Relaxed structures: Pnma YScO3(001) on P63/m Si3N4(10-10)

1 cell of YScO3(001) on 2 of Si3N4(10-10), with [100] along [0001]; the film is strained by +1.6% and −3.7% in the plane and +0.9% along its normal. The learned potential PET-MAD placed the film on the substrate, for up to three pairs of terminations. DFT then relaxed up to 6 Å on each side of the interface, with the rest of the substrate held and the rest of the film rigid, and the same atoms of each slab alone.

The strained slab of Pnma YScO3(001) alone (42 O, 14 Sc and 14 Y atoms), relaxed in r2SCAN+rVV10:
70
Lattice="5.8054 0 0 0 7.5971 0 0 0 32" pbc="T T F"
O 3.491 1.305 7.029
O 3.492 4.967 7.028
O 0.185 6.935 7.001
Y 2.346 6.935 7.455
Sc 5.354 1.155 7.781
O 0.194 3.136 7.806
Y 2.455 3.137 7.776
Sc 5.354 5.117 7.78
O 1.53 0.808 8.917
O 1.531 5.463 8.916
O 4.697 0.898 9.637
O 4.697 5.373 9.637
O 3.152 3.136 9.802
Sc 2.795 1.213 10.518
Sc 2.795 5.059 10.518
Y 0.295 6.934 10.46
Y 5.312 3.136 10.662
O 2.477 6.934 11.249
O 1.039 1.754 11.586
O 1.039 4.517 11.586
O 3.921 1.714 12.256
O 3.922 4.556 12.255
O 5.386 6.934 12.553
Y 2.445 3.136 13.198
Sc 5.73 1.236 13.268
Sc 5.731 5.035 13.268
Y 3.21 6.935 13.338
O 0.268 3.135 13.983
O 1.732 0.756 14.282
O 1.734 5.513 14.281
O 4.635 0.756 14.987
O 4.636 5.514 14.988
O 3.171 3.136 15.286
Y 0.307 6.934 15.931
Sc 2.827 1.235 16.001
Sc 2.828 5.036 16
Y 5.348 3.136 16.07
O 2.483 6.934 16.716
O 1.02 1.716 17.014
O 1.018 4.557 17.014
O 3.921 1.714 17.721
O 3.922 4.556 17.72
O 5.386 6.934 18.017
Sc 5.73 1.236 18.733
Y 2.445 3.136 18.663
Sc 5.731 5.035 18.733
Y 3.21 6.935 18.803
O 0.268 3.135 19.448
O 1.732 0.756 19.747
O 1.734 5.513 19.746
O 4.618 0.715 20.407
O 4.618 5.557 20.407
O 3.184 3.136 20.746
Y 0.348 6.935 21.327
Sc 2.866 1.259 21.486
Y 5.364 3.135 21.549
Sc 2.867 5.011 21.486
O 2.515 6.934 22.192
O 0.956 1.558 22.366
O 0.958 4.709 22.364
O 4.121 1.672 23.08
O 4.125 4.595 23.078
Sc 0.314 1.315 24.229
Sc 0.314 4.958 24.226
Y 3.194 6.938 24.229
O 5.451 6.935 24.241
Y 3.324 3.137 24.551
O 2.167 1.166 24.988
O 5.48 3.136 25.012
O 2.169 5.108 24.982
